Relaxed point defects in La5Y3O12 (Pm)

Each is one defect in a periodic cell, named by the atoms that it adds and removes. Nearby atoms may have rearranged, and its site needn't be the most stable one. Unless it was free, the lattice is the bulk crystal's, which may come from another functional.

One O vacancy (La30O71Y18, charge +2), relaxed in r2SCAN:
119
Lattice="1.7323 7.2678 -8.8648 1.7323 -7.2678 -8.8648 -14.7303 0 0.1471" pbc="T T T"
O 0.842 0.014 -17.289
Y -1.313 0.005 -16.475
Y 2.686 -0.008 -16.102
O -2.58 -1.695 -15.279
O -2.542 1.719 -15.278
O -9.899 0.104 -15.134
O 2.459 -1.797 -14.791
O 2.397 1.827 -14.798
O -5.03 0.056 -14.735
O -0.318 -0.003 -14.402
O -7.641 -1.81 -14.241
La -2.78 0.002 -13.387
La -10.12 -1.805 -13.25
La 0.601 -1.8 -13.202
La -10.314 1.818 -13.209
La 0.559 1.806 -13.189
La -6.72 -3.657 -13.129
La -6.675 -0.104 -12.996
La -6.649 3.735 -12.99
O -1.866 -1.81 -12.209
O -9.117 0.072 -12.213
O -1.886 1.816 -12.198
O -9.115 3.558 -12.215
O -9.207 -3.618 -12.13
O -4.562 -3.634 -11.69
O -11.951 -1.775 -11.651
O -4.595 -0.032 -11.719
O -4.565 3.665 -11.682
O -12.005 1.813 -11.62
O -6.868 1.825 -11.369
O 0.409 -3.628 -11.307
O -6.899 -1.796 -11.277
O 0.392 -0.003 -11.291
O 0.388 3.637 -11.286
Y -4.833 -5.47 -10.424
Y -12.258 -3.603 -10.397
Y -4.841 -1.819 -10.374
Y -4.841 1.795 -10.392
Y -4.839 5.495 -10.374
Y -12.294 -0.009 -10.284
Y -12.302 3.64 -10.3
La -0.835 -5.468 -10.031
La -8.158 -3.645 -9.958
La -0.834 -1.803 -10.019
La -0.839 1.802 -10.001
La -8.183 3.625 -9.956
La -0.835 5.467 -10.018
La -8.174 0.009 -9.949
O -3.054 -5.536 -9.101
O -10.428 -3.608 -9.145
O -3.052 -1.74 -9.088
O -10.406 -0.004 -9.109
O -3.057 1.732 -9.094
O -10.415 3.636 -9.113
O -3.051 5.547 -9.088
O 1.716 -1.814 -8.863
O 1.715 5.461 -8.864
O -5.622 -3.633 -8.78
O -5.682 0.015 -8.829
O 1.71 1.81 -8.849
O -5.617 3.619 -8.791
O -12.942 -5.459 -8.714
O -0.856 -3.648 -8.482
O -0.882 3.64 -8.476
O -8.218 -1.813 -8.435
O -0.908 -0.005 -8.424
O -8.214 1.823 -8.437
O -8.218 5.438 -8.437
O -8.283 -5.446 -8.333
La -10.628 -5.454 -7.734
La -3.093 -3.637 -7.607
Y -3.054 -0.002 -7.613
La -3.116 3.638 -7.607
La -10.451 -1.815 -7.546
La -10.482 1.816 -7.548
La -10.453 5.448 -7.549
Y 0.978 -3.625 -7.256
Y -6.319 -5.464 -7.243
Y -6.383 -1.813 -7.177
Y 0.936 -0.005 -7.207
Y -6.348 1.801 -7.204
Y 0.959 3.639 -7.226
Y -6.389 5.474 -7.173
O -4.306 -1.74 -6.409
O -4.275 1.712 -6.412
O -11.627 -3.74 -6.278
O -11.693 -0.022 -6.281
O -11.689 3.655 -6.292
O -6.685 -3.68 -5.853
O 0.727 -1.857 -5.927
O -6.686 -0.002 -5.885
O 0.701 1.828 -5.925
O -6.614 3.637 -5.87
O -2.02 -0.015 -5.554
O -2.096 -3.634 -5.426
O -9.374 -1.85 -5.375
O -9.418 1.824 -5.385
O -2.07 3.646 -5.443
La -4.501 -3.63 -4.454
La -4.515 -0.003 -4.523
La -4.502 3.636 -4.451
La -11.851 -1.837 -4.386
La -11.881 1.818 -4.386
La -1.13 -1.82 -4.338
La -8.473 0.017 -4.266
La -1.138 1.808 -4.346
O -3.6 -1.815 -3.342
O -10.934 -0.019 -3.268
O -3.606 1.813 -3.336
O -6.332 0 -2.866
O -13.683 -1.856 -2.786
O -13.701 1.812 -2.79
O -8.629 -1.856 -2.411
O -1.321 -0.008 -2.448
O -8.66 1.826 -2.339
Y -13.985 -0.034 -1.519
La -9.883 0.012 -1.088
O -12.151 -0.027 -0.281
O -7.419 0.003 0.047

One O vacancy (La30O71Y18), loosely relaxed in r2SCAN:
119
Lattice="1.7323 7.2678 -8.8648 1.7323 -7.2678 -8.8648 -14.7303 0 0.1471" pbc="T T T"
O 0.82 0.004 -17.297
Y -1.338 -0.001 -16.489
Y 2.68 0.001 -16.105
O -2.541 -1.718 -15.285
O -2.571 1.72 -15.273
O -9.952 0.038 -15.159
O 2.43 -1.816 -14.805
O 2.402 1.827 -14.808
O -4.957 -0.029 -14.731
O -0.31 0.001 -14.416
O -7.688 -1.832 -14.238
La -2.776 -0.003 -13.389
La -10.133 -1.809 -13.258
La 0.602 -1.806 -13.206
La -10.201 1.817 -13.249
La 0.589 1.807 -13.201
La -6.712 -3.635 -13.118
La -6.669 -0.072 -13.105
La -6.643 3.709 -13.101
O -1.858 -1.817 -12.21
O -9.191 0.018 -12.16
O -1.848 1.812 -12.213
O -9.198 3.613 -12.158
O -9.212 -3.627 -12.136
O -4.555 -3.642 -11.684
O -4.575 0.004 -11.724
O -4.54 3.63 -11.684
O -11.969 -1.807 -11.648
O -11.982 1.811 -11.638
O 0.409 -3.635 -11.298
O 0.405 -0.006 -11.302
O 0.403 3.637 -11.296
O -6.927 -1.813 -11.189
O -6.903 1.825 -11.227
Y -4.863 -5.472 -10.387
Y -12.255 -3.628 -10.363
Y -4.848 -1.801 -10.398
Y -4.852 1.796 -10.39
Y -4.847 5.476 -10.397
Y -12.263 -0.005 -10.319
Y -12.267 3.635 -10.337
La -0.833 -5.468 -10.022
La -8.159 -3.632 -9.965
La -0.827 -1.806 -10.019
La -8.155 0.007 -9.975
La -0.824 1.8 -10.014
La -8.165 3.624 -9.982
La -0.824 5.467 -10.018
O -3.056 -5.535 -9.101
O -10.422 -3.625 -9.118
O -3.051 -1.739 -9.103
O -10.411 -0.001 -9.108
O -3.043 1.733 -9.1
O -10.422 3.631 -9.108
O -3.049 5.536 -9.104
O 1.728 -5.461 -8.862
O 1.698 -1.814 -8.872
O 1.697 1.806 -8.87
O 1.699 5.463 -8.872
O -5.604 -3.615 -8.777
O -5.639 0.008 -8.802
O -5.583 3.624 -8.768
O -5.658 7.248 -8.812
O -0.881 -3.641 -8.488
O -0.878 3.636 -8.488
O -8.234 -5.447 -8.413
O -8.217 -1.816 -8.402
O -0.91 -0.006 -8.433
O -8.213 1.821 -8.404
O -8.218 5.438 -8.403
La -10.506 -5.454 -7.617
La -3.121 -3.636 -7.615
Y -3.059 -0.002 -7.623
La -3.108 3.633 -7.614
La -10.454 -1.816 -7.549
La -10.457 1.814 -7.548
La -10.455 5.448 -7.55
Y 0.972 -3.637 -7.259
Y -6.403 -5.463 -7.169
Y -6.353 -1.792 -7.2
Y 0.941 -0.004 -7.224
Y -6.348 1.802 -7.203
Y 0.967 3.636 -7.245
Y -6.353 5.453 -7.201
O -4.272 -1.714 -6.418
O -4.266 1.714 -6.411
O -11.679 -3.676 -6.304
O -11.703 -0.003 -6.289
O -11.697 3.635 -6.3
O 0.699 -1.842 -5.939
O -6.675 0.012 -5.878
O 0.691 1.828 -5.937
O -6.603 3.622 -5.864
O -6.617 -3.605 -5.849
O -2.017 -0.005 -5.554
O -2.085 -3.635 -5.439
O -9.417 -1.825 -5.372
O -9.414 1.827 -5.368
O -2.068 3.637 -5.44
La -4.495 -3.633 -4.451
La -4.516 -0.001 -4.522
La -4.504 3.632 -4.451
La -11.865 -1.83 -4.394
La -11.874 1.819 -4.392
La -1.129 -1.813 -4.341
La -8.465 0.002 -4.254
La -1.132 1.807 -4.34
O -3.589 -1.811 -3.345
O -10.939 -0.008 -3.274
O -3.588 1.812 -3.346
O -6.324 0.007 -2.858
O -13.7 -1.824 -2.783
O -13.702 1.812 -2.785
O -1.321 -0.001 -2.441
O -8.655 1.825 -2.351
O -8.66 -1.838 -2.324
Y -13.983 -0.009 -1.482
La -9.884 -0.004 -1.095
O -12.145 -0.013 -0.254

One O vacancy (La30O71Y18, charge +1, atomic moments summing to 0.3 μB), relaxed in r2SCAN:
119
Lattice="1.7323 7.2678 -8.8648 1.7323 -7.2678 -8.8648 -14.7303 0 0.1471" pbc="T T T"
O 0.832 0.005 -17.294
Y -1.323 -0.001 -16.485
Y 2.685 -0.005 -16.101
O -2.558 -1.71 -15.281
O -2.551 1.715 -15.281
O -9.932 0.053 -15.147
O 2.444 -1.813 -14.797
O 2.407 1.824 -14.8
O -4.984 0.015 -14.736
O -0.311 -0.003 -14.409
O -7.652 -1.814 -14.239
La -2.775 -0.004 -13.389
La -10.13 -1.811 -13.253
La 0.603 -1.807 -13.204
La -10.241 1.814 -13.233
La 0.58 1.805 -13.195
La -6.717 -3.645 -13.123
La -6.694 -0.06 -13.059
La -6.671 3.69 -13.055
O -1.862 -1.816 -12.209
O -9.161 0.035 -12.176
O -1.869 1.811 -12.206
O -9.16 3.59 -12.178
O -9.206 -3.626 -12.134
O -4.558 -3.637 -11.689
O -4.593 -0.012 -11.73
O -4.563 3.641 -11.692
O -11.958 -1.799 -11.649
O -11.982 1.81 -11.633
O 0.412 -3.636 -11.3
O 0.403 -0.005 -11.298
O -6.893 1.822 -11.283
O 0.399 3.633 -11.293
O -6.908 -1.8 -11.25
Y -4.844 -5.474 -10.41
Y -12.254 -3.622 -10.373
Y -4.844 -1.808 -10.391
Y -4.846 1.793 -10.392
Y -4.843 5.477 -10.393
Y -12.273 -0.009 -10.305
Y -12.28 3.635 -10.321
La -0.832 -5.47 -10.026
La -8.157 -3.64 -9.964
La -0.827 -1.807 -10.019
La -8.162 0.004 -9.957
La -0.829 1.799 -10.009
La -8.172 3.624 -9.966
La -0.828 5.463 -10.017
O -3.054 -5.538 -9.102
O -10.421 -3.628 -9.122
O -3.05 -1.741 -9.097
O -10.406 -0.005 -9.105
O -3.049 1.73 -9.098
O -10.415 3.632 -9.109
O -3.051 5.537 -9.098
O 1.71 -1.813 -8.868
O 1.709 1.807 -8.861
O 1.71 5.457 -8.869
O -5.609 -3.623 -8.782
O -5.659 0.008 -8.815
O -5.598 3.62 -8.781
O -12.965 -5.463 -8.705
O -0.868 -3.647 -8.486
O -0.878 3.634 -8.482
O -8.247 -5.449 -8.385
O -8.214 -1.819 -8.421
O -0.907 -0.007 -8.429
O -8.212 1.82 -8.42
O -8.214 5.438 -8.422
La -10.547 -5.456 -7.65
La -3.104 -3.639 -7.613
Y -3.055 -0.004 -7.619
La -3.111 3.633 -7.613
La -10.451 -1.819 -7.547
La -10.466 1.814 -7.548
La -10.451 5.445 -7.548
Y 0.977 -3.635 -7.256
Y -6.352 -5.468 -7.211
Y -6.366 -1.808 -7.188
Y 0.942 -0.007 -7.218
Y -6.347 1.799 -7.202
Y 0.967 3.634 -7.238
Y -6.368 5.463 -7.187
O -4.287 -1.73 -6.412
O -4.271 1.711 -6.411
O -11.66 -3.695 -6.291
O -11.694 -0.016 -6.284
O -11.689 3.643 -6.293
O -6.645 -3.652 -5.856
O 0.712 -1.848 -5.932
O -6.678 -0.001 -5.881
O 0.7 1.825 -5.931
O -6.606 3.631 -5.868
O -2.02 -0.011 -5.553
O -2.088 -3.638 -5.433
O -9.383 -1.848 -5.373
O -9.411 1.823 -5.376
O -2.07 3.637 -5.441
La -4.497 -3.635 -4.455
La -4.511 -0.004 -4.523
La -4.5 3.631 -4.451
La -11.861 -1.834 -4.389
La -11.876 1.815 -4.388
La -1.128 -1.818 -4.34
La -8.47 0.004 -4.26
La -1.132 1.806 -4.342
O -3.596 -1.818 -3.342
O -10.934 -0.015 -3.271
O -3.598 1.81 -3.34
O -6.327 -0.003 -2.865
O -13.689 -1.838 -2.784
O -13.699 1.809 -2.785
O -8.641 -1.854 -2.381
O -1.319 -0.006 -2.442
O -8.652 1.823 -2.351
Y -13.981 -0.021 -1.493
La -9.88 0.002 -1.095
O -12.143 -0.014 -0.257
O -7.404 -0.009 0.047
